Relaxed structures: Imma Zn2SnO4(010) [spinel (110)] on P21/c As2Se3(010)

2 cells of Zn2SnO4(010) on 2 of As2Se3(010), with [001] along [100]; the film is strained by +1.4% and −0.7% in the plane and +0.0% along its normal. The learned potential PET-MAD placed the film on the substrate, for up to three pairs of terminations. DFT then relaxed up to 6 Å on each side of the interface, with the rest of the substrate held and the rest of the film rigid, and the same atoms of each slab alone.

The strained slab of Imma Zn2SnO4(010) [spinel (110)] alone (128 O, 32 Sn and 64 Zn atoms), relaxed in r2SCAN+rVV10:
224
Lattice="8.6126 0 0 -0.1093 12.1222 0 0 0 38.4" pbc="T T F"
O 6.665 0.688 7.508
O 6.606 3.713 7.508
O 6.61 6.749 7.508
O 6.552 9.774 7.508
O 2.836 0.69 7.589
O 1.822 3.711 7.59
O 2.782 6.751 7.589
O 1.767 9.772 7.59
Sn 4.78 0.699 7.748
Sn 8.491 3.702 7.748
Sn 4.726 6.76 7.748
Sn 8.436 9.763 7.748
Zn 2.329 2.201 8.978
Zn 2.302 5.231 8.966
Zn 2.275 8.262 8.978
Zn 2.247 11.292 8.966
O 4.52 2.126 9.224
O 0.139 2.275 9.224
O 0.12 5.149 9.213
O 4.485 5.314 9.214
O 4.465 8.187 9.224
O 0.084 8.336 9.224
O 0.065 11.21 9.213
O 4.43 11.375 9.214
Zn 7.574 0.67 9.253
Zn 5.698 3.731 9.254
Zn 7.519 6.731 9.253
Zn 5.643 9.792 9.254
O 2.412 0.685 10.526
O 2.247 3.716 10.526
O 2.357 6.747 10.526
O 2.192 9.777 10.526
Sn 4.422 0.683 10.758
Sn 0.237 3.718 10.758
Sn 4.367 6.744 10.758
Sn 0.182 9.78 10.758
O 6.472 0.683 10.877
O 6.799 3.719 10.877
O 6.418 6.744 10.877
O 6.744 9.78 10.877
Zn 1.415 0.695 12.259
O 4.46 2.094 12.292
Zn 6.635 2.202 12.28
O 0.199 2.308 12.293
Zn 3.244 3.707 12.259
O 0.18 5.125 12.293
Zn 6.609 5.232 12.284
O 4.424 5.338 12.293
Zn 1.36 6.756 12.259
O 4.405 8.155 12.292
Zn 6.58 8.263 12.28
O 0.144 8.369 12.293
Zn 3.19 9.768 12.259
O 0.125 11.187 12.293
Zn 6.554 11.294 12.284
O 4.369 11.399 12.293
O 6.534 0.685 13.729
O 6.737 3.72 13.729
O 6.48 6.746 13.729
O 6.682 9.781 13.729
Sn 4.497 0.686 13.84
Sn 0.162 3.716 13.839
Sn 4.442 6.747 13.84
Sn 0.107 9.777 13.839
O 2.459 0.689 13.95
O 2.2 3.716 13.95
O 2.404 6.75 13.95
O 2.146 9.777 13.95
Zn 7.595 0.687 15.398
O 4.48 2.095 15.398
Zn 2.329 2.203 15.399
O 0.178 2.308 15.398
Zn 5.677 3.717 15.398
O 0.159 5.122 15.398
Zn 2.301 5.233 15.397
O 4.446 5.341 15.398
Zn 7.54 6.748 15.398
O 4.426 8.156 15.398
Zn 2.275 8.264 15.399
O 0.123 8.369 15.398
Zn 5.622 9.778 15.398
O 0.104 11.183 15.398
Zn 2.247 11.294 15.397
O 4.391 11.402 15.398
O 2.458 0.689 16.846
O 2.201 3.716 16.847
O 2.404 6.75 16.846
O 2.146 9.777 16.847
Sn 4.496 0.686 16.957
Sn 0.163 3.717 16.957
Sn 4.441 6.747 16.957
Sn 0.108 9.778 16.957
O 6.534 0.686 17.067
O 6.738 3.72 17.067
O 6.479 6.747 17.067
O 6.683 9.781 17.067
Zn 1.398 0.686 18.515
O 4.492 2.091 18.515
Zn 6.635 2.202 18.515
O 0.167 2.31 18.515
Zn 3.261 3.717 18.516
O 0.147 5.125 18.515
Zn 6.608 5.234 18.516
O 4.457 5.339 18.515
Zn 1.343 6.747 18.515
O 4.438 8.152 18.515
Zn 6.58 8.264 18.515
O 0.112 8.371 18.515
Zn 3.207 9.778 18.516
O 0.092 11.186 18.515
Zn 6.554 11.295 18.516
O 4.402 11.4 18.515
O 6.534 0.685 19.964
O 6.737 3.72 19.963
O 6.48 6.746 19.964
O 6.682 9.781 19.963
Sn 4.497 0.686 20.074
Sn 0.162 3.716 20.074
Sn 4.442 6.747 20.074
Sn 0.107 9.777 20.074
O 2.459 0.689 20.185
O 2.2 3.716 20.185
O 2.404 6.75 20.185
O 2.146 9.777 20.185
Zn 7.595 0.687 21.633
O 4.48 2.095 21.632
Zn 2.329 2.203 21.633
O 0.178 2.308 21.632
Zn 5.677 3.717 21.633
O 0.159 5.122 21.632
Zn 2.301 5.233 21.632
O 4.446 5.341 21.632
Zn 7.54 6.748 21.633
O 4.426 8.156 21.632
Zn 2.275 8.264 21.633
O 0.123 8.369 21.632
Zn 5.622 9.778 21.633
O 0.104 11.183 21.632
Zn 2.247 11.294 21.632
O 4.391 11.402 21.632
O 2.458 0.689 23.08
O 2.201 3.716 23.081
O 2.404 6.75 23.08
O 2.146 9.777 23.081
Sn 4.496 0.686 23.191
Sn 0.163 3.717 23.191
Sn 4.441 6.747 23.191
Sn 0.108 9.778 23.191
O 6.534 0.686 23.302
O 6.738 3.72 23.302
O 6.479 6.747 23.302
O 6.683 9.781 23.302
O 4.492 2.091 24.749
Zn 6.635 2.202 24.749
O 0.167 2.31 24.75
O 0.147 5.125 24.75
O 4.457 5.339 24.75
O 4.438 8.152 24.749
Zn 6.58 8.264 24.749
O 0.112 8.371 24.75
O 0.092 11.186 24.75
O 4.402 11.4 24.75
Zn 1.398 0.686 24.75
Zn 3.261 3.717 24.75
Zn 6.608 5.234 24.75
Zn 1.343 6.747 24.75
Zn 3.207 9.778 24.75
Zn 6.554 11.295 24.75
O 6.534 0.685 26.198
O 6.737 3.72 26.198
O 6.48 6.746 26.198
O 6.682 9.781 26.198
Sn 4.497 0.686 26.309
Sn 0.162 3.716 26.309
Sn 4.442 6.747 26.309
Sn 0.107 9.777 26.309
O 2.454 0.686 26.392
O 2.205 3.717 26.392
O 2.399 6.747 26.392
O 2.15 9.778 26.392
Zn 7.671 0.678 27.777
Zn 2.33 2.202 27.809
Zn 5.601 3.722 27.777
Zn 2.302 5.232 27.811
Zn 7.616 6.74 27.777
Zn 2.275 8.263 27.809
Zn 5.547 9.783 27.777
Zn 2.247 11.293 27.811
O 4.429 2.083 27.865
O 0.229 2.318 27.863
O 0.207 5.116 27.863
O 4.396 5.346 27.863
O 4.374 8.144 27.865
O 0.174 8.379 27.863
O 0.152 11.178 27.863
O 4.342 11.407 27.863
O 2.432 0.685 29.314
O 2.227 3.715 29.314
O 2.378 6.746 29.314
O 2.172 9.776 29.314
O 6.521 0.686 29.36
O 6.748 3.714 29.36
O 6.467 6.747 29.36
O 6.694 9.775 29.36
Sn 4.458 0.681 29.513
Sn 0.201 3.719 29.511
Sn 4.403 6.742 29.513
Sn 0.146 9.78 29.511
Zn 0.924 0.695 30.465
Zn 3.735 3.703 30.463
Zn 0.869 6.756 30.465
Zn 3.68 9.764 30.463
Zn 6.636 2.2 30.66
Zn 6.608 5.231 30.651
Zn 6.581 8.261 30.66
Zn 6.553 11.293 30.651
O 4.715 2.151 30.895
O 8.557 2.248 30.893
O 8.53 5.187 30.892
O 4.686 5.272 30.89
O 4.66 8.212 30.895
O 8.502 8.309 30.893
O 8.475 11.248 30.892
O 4.631 11.333 30.89

The interface (40 As, 128 O, 60 Se, 32 Sn and 64 Zn atoms), relaxed in r2SCAN+rVV10:
324
Lattice="8.6126 0 0 -0.1093 12.1222 0 0 0 64" pbc="T T F"
Se 2.314 10.37 7.701
Se 6.62 10.37 7.701
Se 2.379 4.961 7.856
Se 6.686 4.961 7.856
As 3.853 12.05 8.55
As 8.16 12.05 8.55
As 3.94 3.297 8.693
As 8.246 3.297 8.693
Se 0.331 7.639 8.749
Se 4.638 7.639 8.749
Se 2.532 1.573 9.689
Se 6.838 1.573 9.689
As 1.745 9.346 9.784
As 6.052 9.346 9.784
As 1.745 6.024 9.903
As 6.051 6.024 9.903
Se 0.171 11.004 10.608
Se 4.478 11.004 10.608
Se 0.216 4.325 10.785
Se 4.523 4.325 10.785
Se 4.123 7.921 12.685
Se 8.43 7.921 12.685
Se 4.177 1.185 12.97
Se 8.484 1.185 12.97
As 2.615 6.195 13.532
As 6.922 6.195 13.532
As 2.608 2.859 13.751
As 6.914 2.859 13.751
Se 1.806 10.65 13.797
Se 6.112 10.65 13.797
Se 4.013 4.589 14.758
Se 8.32 4.589 14.758
As 0.4 8.92 14.804
As 4.707 8.92 14.804
As 0.517 0.134 15.022
As 4.823 0.134 15.022
Se 1.97 7.246 15.585
Se 6.276 7.246 15.585
Se 2.025 1.86 15.87
Se 6.331 1.86 15.87
Se 2.172 10.262 17.676
Se 6.478 10.262 17.676
Se 2.227 4.877 17.961
Se 6.534 4.877 17.961
As 3.68 11.988 18.523
As 7.987 11.988 18.523
As 3.797 3.203 18.742
As 8.103 3.203 18.742
Se 0.184 7.533 18.788
Se 4.49 7.533 18.788
Se 2.392 1.472 19.748
Se 6.698 1.472 19.748
As 1.589 9.264 19.795
As 5.895 9.264 19.795
As 1.582 5.927 20.013
As 5.888 5.927 20.013
Se 0.02 10.938 20.576
Se 4.326 10.938 20.576
Se 0.074 4.201 20.861
Se 4.38 4.201 20.861
Se 4.123 7.921 22.667
Se 8.43 7.921 22.667
Se 4.177 1.185 22.952
Se 8.484 1.185 22.952
As 2.615 6.195 23.514
As 6.922 6.195 23.514
As 2.608 2.859 23.733
As 6.914 2.859 23.733
Se 1.806 10.65 23.779
Se 6.112 10.65 23.779
Se 4.013 4.589 24.739
Se 8.32 4.589 24.739
As 0.4 8.92 24.786
As 4.707 8.92 24.786
As 0.517 0.134 25.004
As 4.823 0.134 25.004
Se 1.97 7.246 25.567
Se 6.276 7.246 25.567
Se 2.025 1.86 25.852
Se 6.331 1.86 25.852
Se 2.312 10.332 27.726
Se 6.499 10.311 27.763
Se 2.365 4.873 27.882
Se 6.546 4.897 27.915
As 8.054 12.012 28.548
As 8.155 3.247 28.638
As 3.757 12.049 28.666
As 3.86 3.195 28.753
Se 0.367 7.583 28.908
Se 4.594 7.594 28.921
Se 6.854 1.527 29.787
As 1.803 9.306 29.842
Se 2.463 1.52 29.852
As 6.027 9.321 29.921
As 1.846 5.93 29.967
As 6.053 5.923 30.03
Se 0.127 10.924 30.585
Se 0.182 4.305 30.713
Se 4.478 11.035 30.744
Se 4.547 4.179 30.859
O 6.718 2.97 32.941
O 6.632 5.913 32.92
O 1.914 6.017 32.886
O 1.89 8.941 32.854
O 6.619 9.045 32.882
O 6.633 11.976 32.928
O 2.005 2.885 32.956
O 1.923 12.072 32.951
Zn 0.06 2.937 33.129
Zn -0.029 5.947 33.121
Zn -0.047 9.011 33.105
Zn -0.026 12.025 33.113
Zn 3.01 4.471 33.175
Zn 2.945 10.506 33.184
Zn 5.753 1.403 33.322
Zn 5.694 7.479 33.383
Sn 2.252 1.419 34.306
Sn 6.435 4.426 34.31
Sn 2.149 7.487 34.273
Sn 6.386 10.515 34.297
O 0.177 1.413 34.423
O 8.496 4.456 34.433
O 0.083 7.484 34.391
O 8.446 10.5 34.416
O 4.276 1.412 34.516
O 4.413 4.457 34.49
O 4.167 7.481 34.484
O 4.363 10.49 34.473
O 2.256 0.016 35.947
O 6.44 3.043 35.946
O 6.412 5.848 35.93
O 2.18 6.09 35.915
O 2.159 8.872 35.914
O 6.381 9.102 35.92
O 6.364 11.901 35.936
Zn 7.652 1.42 36.018
O 2.232 2.814 35.951
Zn 4.33 2.933 35.993
Zn 1.034 4.433 36.019
Zn 4.288 5.953 35.981
Zn 7.59 7.481 36.024
Zn 4.264 8.998 35.978
Zn 0.974 10.51 36.014
Zn 4.251 12.019 35.989
O 4.233 1.413 37.406
O 4.435 4.451 37.4
O 4.173 7.477 37.393
O 4.381 10.5 37.396
Sn 2.192 1.413 37.487
Sn 6.476 4.448 37.484
Sn 2.134 7.476 37.476
Sn 6.422 10.503 37.48
O 0.157 1.415 37.623
O 8.509 4.448 37.62
O 0.103 7.479 37.617
O 8.453 10.501 37.616
O 2.197 0.008 39.047
Zn 5.292 1.415 39.048
O 2.177 2.823 39.047
Zn 0.026 2.932 39.048
O 6.487 3.037 39.047
Zn 3.374 4.445 39.048
O 6.468 5.85 39.047
Zn -0.002 5.962 39.047
O 2.143 6.069 39.047
Zn 5.237 7.476 39.048
O 2.122 8.884 39.047
Zn -0.028 8.993 39.048
O 6.432 9.098 39.047
Zn 3.319 10.506 39.048
O 6.413 11.911 39.047
Zn -0.057 12.023 39.047
O 0.155 1.418 40.495
O 8.51 4.444 40.496
O 0.1 7.479 40.495
O 8.455 10.505 40.496
Sn 2.192 1.414 40.606
Sn 6.472 4.445 40.606
Sn 2.138 7.475 40.606
Sn 6.418 10.506 40.606
O 4.231 1.414 40.717
O 4.435 4.448 40.717
O 4.176 7.475 40.717
O 4.38 10.509 40.717
O 2.208 0.006 42.165
Zn 7.708 1.415 42.165
O 2.189 2.82 42.164
Zn 4.332 2.931 42.164
O 6.476 3.038 42.165
Zn 0.958 4.446 42.165
O 6.456 5.854 42.165
Zn 4.305 5.962 42.166
O 2.154 6.067 42.165
Zn 7.653 7.476 42.165
O 2.134 8.881 42.164
Zn 4.277 8.992 42.164
O 6.421 9.1 42.165
Zn 0.904 10.507 42.165
O 6.401 11.915 42.165
Zn 4.25 12.023 42.166
O 4.231 1.414 43.614
O 4.434 4.448 43.613
O 4.176 7.475 43.614
O 4.379 10.509 43.613
Sn 2.193 1.415 43.724
Sn 6.471 4.445 43.724
Sn 2.139 7.476 43.724
Sn 6.417 10.506 43.724
O 0.156 1.418 43.834
O 8.51 4.445 43.834
O 0.101 7.479 43.834
O 8.455 10.506 43.834
O 2.197 0.008 45.282
Zn 5.292 1.415 45.282
O 2.177 2.823 45.282
Zn 0.026 2.932 45.283
O 6.487 3.037 45.282
Zn 3.374 4.445 45.282
O 6.468 5.85 45.282
Zn -0.002 5.962 45.282
O 2.143 6.069 45.282
Zn 5.237 7.476 45.282
O 2.122 8.884 45.282
Zn -0.028 8.993 45.283
O 6.432 9.098 45.282
Zn 3.319 10.506 45.282
O 6.413 11.911 45.282
Zn -0.057 12.023 45.282
O 0.155 1.418 46.73
O 8.51 4.444 46.731
O 0.1 7.479 46.73
O 8.455 10.505 46.731
Sn 2.192 1.414 46.841
Sn 6.472 4.445 46.841
Sn 2.138 7.475 46.841
Sn 6.418 10.506 46.841
O 4.231 1.414 46.952
O 4.435 4.448 46.952
O 4.176 7.475 46.952
O 4.38 10.509 46.952
O 2.208 0.006 48.399
Zn 7.708 1.415 48.4
O 2.189 2.82 48.399
Zn 4.332 2.931 48.399
O 6.476 3.038 48.399
Zn 0.958 4.446 48.4
O 6.456 5.854 48.399
Zn 4.305 5.962 48.4
O 2.154 6.067 48.399
Zn 7.653 7.476 48.4
O 2.134 8.881 48.399
Zn 4.277 8.992 48.399
O 6.421 9.1 48.399
Zn 0.904 10.507 48.4
O 6.401 11.915 48.399
Zn 4.25 12.023 48.4
O 4.231 1.414 49.848
O 4.434 4.448 49.847
O 4.176 7.475 49.848
O 4.379 10.509 49.847
Sn 2.193 1.415 49.958
Sn 6.471 4.445 49.958
Sn 2.139 7.476 49.958
Sn 6.417 10.506 49.958
O 0.156 1.418 50.069
O 8.51 4.445 50.069
O 0.101 7.479 50.069
O 8.455 10.506 50.069
O 2.227 0.005 51.504
Zn 5.27 1.405 51.542
O 2.208 2.824 51.504
Zn 0.027 2.931 51.514
O 6.457 3.035 51.503
Zn 3.395 4.454 51.543
O 6.437 5.853 51.505
Zn -0.001 5.96 51.517
O 2.172 6.066 51.504
Zn 5.216 7.466 51.542
O 2.153 8.885 51.504
Zn -0.027 8.992 51.514
O 6.402 9.096 51.503
Zn 3.341 10.515 51.543
O 6.382 11.914 51.505
Zn -0.056 12.022 51.517
O 0.21 1.416 52.925
O 8.454 4.441 52.926
O 0.155 7.477 52.925
O 8.4 10.502 52.926
Sn 2.261 1.416 53.043
Sn 6.404 4.442 53.042
Sn 2.206 7.477 53.043
Sn 6.35 10.503 53.042
O 4.275 1.414 53.268
O 4.389 4.444 53.268
O 4.221 7.475 53.268
O 4.335 10.505 53.268
Zn 7.731 1.428 54.56
O 2.156 2.854 54.585
O 6.506 3.001 54.585
Zn 0.934 4.428 54.561
O 6.488 5.892 54.574
O 2.122 6.025 54.574
Zn 7.676 7.489 54.56
O 2.102 8.915 54.585
O 6.452 9.062 54.585
Zn 0.88 10.489 54.561
O 6.433 11.953 54.574
O 2.067 12.086 54.574
Zn 4.332 2.929 54.823
Zn 4.306 5.961 54.813
Zn 4.277 8.99 54.823
Zn 4.251 12.022 54.813
Sn 1.918 1.398 56.052
Sn 6.745 4.456 56.051
Sn 1.864 7.459 56.052
Sn 6.69 10.517 56.051
O 3.864 1.407 56.193
O 4.8 4.449 56.194
O 3.809 7.468 56.193
O 4.746 10.511 56.194
O 0.034 1.413 56.293
O 0.017 4.448 56.293
O -0.021 7.474 56.293
O -0.038 10.509 56.293

The strained slab of Imma Zn2SnO4(010) [spinel (110)] alone (128 O, 32 Sn and 64 Zn atoms), relaxed in r2SCAN+rVV10:
224
Lattice="8.6126 0 0 -0.1093 12.1222 0 0 0 38.4" pbc="T T F"
O 1.951 2.883 7.512
O 6.722 2.969 7.513
O 6.696 5.906 7.509
O 1.924 6.007 7.51
O 1.897 8.944 7.512
O 6.667 9.03 7.513
O 6.641 11.967 7.509
O 1.869 12.068 7.51
Zn 0.03 2.926 7.76
Zn 0.003 5.957 7.751
Zn -0.024 8.987 7.76
Zn -0.051 12.018 7.751
Zn 5.775 1.398 7.944
Zn 2.899 4.454 7.943
Zn 5.72 7.459 7.944
Zn 2.844 10.515 7.943
Sn 2.235 1.415 8.885
Sn 6.439 4.437 8.885
Sn 2.18 7.476 8.885
Sn 6.384 10.498 8.885
O 0.172 1.409 9.05
O 4.257 1.411 9.086
O 4.417 4.442 9.086
O 8.501 4.443 9.05
O 0.118 7.47 9.05
O 4.202 7.472 9.086
O 4.362 10.503 9.085
O 8.446 10.504 9.05
O 2.26 0.015 10.531
O 2.238 2.811 10.532
O 6.436 3.042 10.533
O 6.414 5.839 10.53
O 2.206 6.076 10.531
O 2.183 8.872 10.532
O 6.382 9.103 10.533
O 6.359 11.9 10.53
Zn 7.641 1.417 10.638
Zn 4.337 2.927 10.589
Zn 1.034 4.436 10.638
Zn 4.31 5.957 10.591
Zn 7.586 7.478 10.638
Zn 4.282 8.988 10.589
Zn 0.979 10.497 10.638
Zn 4.255 12.018 10.591
O 4.236 1.412 12.002
O 4.438 4.442 12.002
O 4.181 7.473 12.002
O 4.383 10.503 12.002
Sn 2.196 1.411 12.082
Sn 6.478 4.443 12.082
Sn 2.142 7.473 12.082
Sn 6.423 10.504 12.082
O 0.164 1.414 12.226
O 8.51 4.442 12.226
O 0.109 7.475 12.227
O 8.455 10.503 12.226
O 6.472 5.848 13.65
Zn 0.003 5.959 13.65
O 6.418 11.909 13.65
Zn -0.052 12.02 13.65
O 2.202 0.006 13.65
Zn 5.296 1.413 13.651
O 2.181 2.821 13.65
Zn 0.031 2.929 13.651
O 6.492 3.034 13.65
Zn 3.378 4.443 13.651
O 2.147 6.067 13.65
Zn 5.242 7.474 13.651
O 2.127 8.882 13.65
Zn -0.024 8.99 13.651
O 6.437 9.096 13.65
Zn 3.324 10.504 13.651
O 0.159 1.415 15.098
O 8.514 4.442 15.099
O 0.105 7.476 15.098
O 8.46 10.503 15.099
Sn 2.197 1.412 15.209
Sn 6.477 4.443 15.209
Sn 2.142 7.473 15.209
Sn 6.422 10.504 15.209
O 4.235 1.412 15.32
O 4.439 4.446 15.32
O 4.18 7.473 15.32
O 4.384 10.507 15.32
O 2.212 0.004 16.768
Zn 7.712 1.412 16.768
O 2.193 2.817 16.767
Zn 4.336 2.929 16.767
O 6.481 3.036 16.768
Zn 0.963 4.443 16.768
O 6.46 5.851 16.767
Zn 4.31 5.96 16.768
O 2.158 6.065 16.768
Zn 7.657 7.473 16.768
O 2.139 8.879 16.767
Zn 4.281 8.99 16.767
O 6.426 9.097 16.768
Zn 0.908 10.504 16.768
O 6.406 11.912 16.767
Zn 4.255 12.021 16.768
O 4.235 1.411 18.216
O 4.438 4.446 18.216
O 4.181 7.472 18.216
O 4.384 10.507 18.216
Sn 2.198 1.412 18.327
Sn 6.476 4.442 18.326
Sn 2.143 7.473 18.327
Sn 6.421 10.503 18.326
O 0.16 1.415 18.437
O 8.514 4.442 18.437
O 0.105 7.477 18.437
O 8.459 10.504 18.437
O 2.202 0.006 19.885
Zn 5.296 1.413 19.885
O 2.181 2.821 19.885
Zn 0.031 2.929 19.886
O 6.492 3.034 19.885
Zn 3.378 4.443 19.885
O 6.472 5.848 19.885
Zn 0.003 5.959 19.884
O 2.147 6.067 19.885
Zn 5.242 7.474 19.885
O 2.127 8.882 19.885
Zn -0.024 8.99 19.886
O 6.437 9.096 19.885
Zn 3.324 10.504 19.885
O 6.418 11.909 19.885
Zn -0.052 12.02 19.884
O 0.159 1.415 21.333
O 8.514 4.442 21.334
O 0.105 7.476 21.333
O 8.46 10.503 21.334
Sn 2.197 1.412 21.444
Sn 6.477 4.443 21.444
Sn 2.142 7.473 21.444
Sn 6.422 10.504 21.444
O 4.235 1.412 21.554
O 4.439 4.446 21.555
O 4.18 7.473 21.554
O 4.384 10.507 21.555
O 2.212 0.004 23.002
Zn 7.712 1.412 23.003
O 2.193 2.817 23.002
Zn 4.336 2.929 23.002
O 6.481 3.036 23.002
Zn 0.963 4.443 23.003
O 6.46 5.851 23.002
Zn 4.31 5.96 23.003
O 2.158 6.065 23.002
Zn 7.657 7.473 23.003
O 2.139 8.879 23.002
Zn 4.281 8.99 23.002
O 6.426 9.097 23.002
Zn 0.908 10.504 23.003
O 6.406 11.912 23.002
Zn 4.255 12.021 23.003
O 4.235 1.411 24.451
O 4.438 4.446 24.45
O 4.181 7.472 24.451
O 4.384 10.507 24.45
Sn 2.198 1.412 24.561
Sn 6.476 4.442 24.561
Sn 2.143 7.473 24.561
Sn 6.421 10.503 24.561
O 0.16 1.415 24.672
O 8.514 4.442 24.672
O 0.105 7.477 24.672
O 8.459 10.504 24.672
O 2.232 0.002 26.107
Zn 5.275 1.403 26.145
O 2.212 2.822 26.107
Zn 0.032 2.929 26.117
O 6.461 3.033 26.106
Zn 3.4 4.452 26.146
O 6.441 5.851 26.107
Zn 0.003 5.958 26.12
O 2.177 6.063 26.107
Zn 5.22 7.464 26.145
O 2.158 8.883 26.107
Zn -0.023 8.99 26.117
O 6.406 9.094 26.106
Zn 3.345 10.513 26.146
O 6.387 11.912 26.107
Zn -0.051 12.019 26.12
O 0.215 1.413 27.528
O 8.459 4.439 27.529
O 0.16 7.475 27.528
O 8.404 10.5 27.529
Sn 2.265 1.414 27.646
Sn 6.409 4.439 27.645
Sn 2.21 7.475 27.646
Sn 6.354 10.5 27.645
O 4.28 1.412 27.871
O 4.394 4.442 27.871
O 4.225 7.473 27.871
O 4.339 10.503 27.871
Zn 7.735 1.426 29.163
O 2.161 2.852 29.188
O 6.511 2.999 29.188
Zn 0.939 4.426 29.164
O 6.492 5.89 29.177
O 2.126 6.023 29.177
Zn 7.681 7.487 29.163
O 2.106 8.913 29.188
O 6.456 9.06 29.188
Zn 0.884 10.487 29.164
O 6.437 11.951 29.177
O 2.072 12.084 29.177
Zn 4.336 2.927 29.426
Zn 4.31 5.959 29.416
Zn 4.281 8.988 29.426
Zn 4.256 12.02 29.416
Sn 1.923 1.395 30.655
Sn 6.749 4.454 30.654
Sn 1.868 7.457 30.655
Sn 6.695 10.515 30.654
O 3.869 1.405 30.796
O 4.805 4.447 30.797
O 3.814 7.466 30.796
O 4.75 10.508 30.797
O 0.038 1.411 30.895
O 0.021 4.446 30.896
O -0.017 7.472 30.895
O -0.033 10.507 30.896
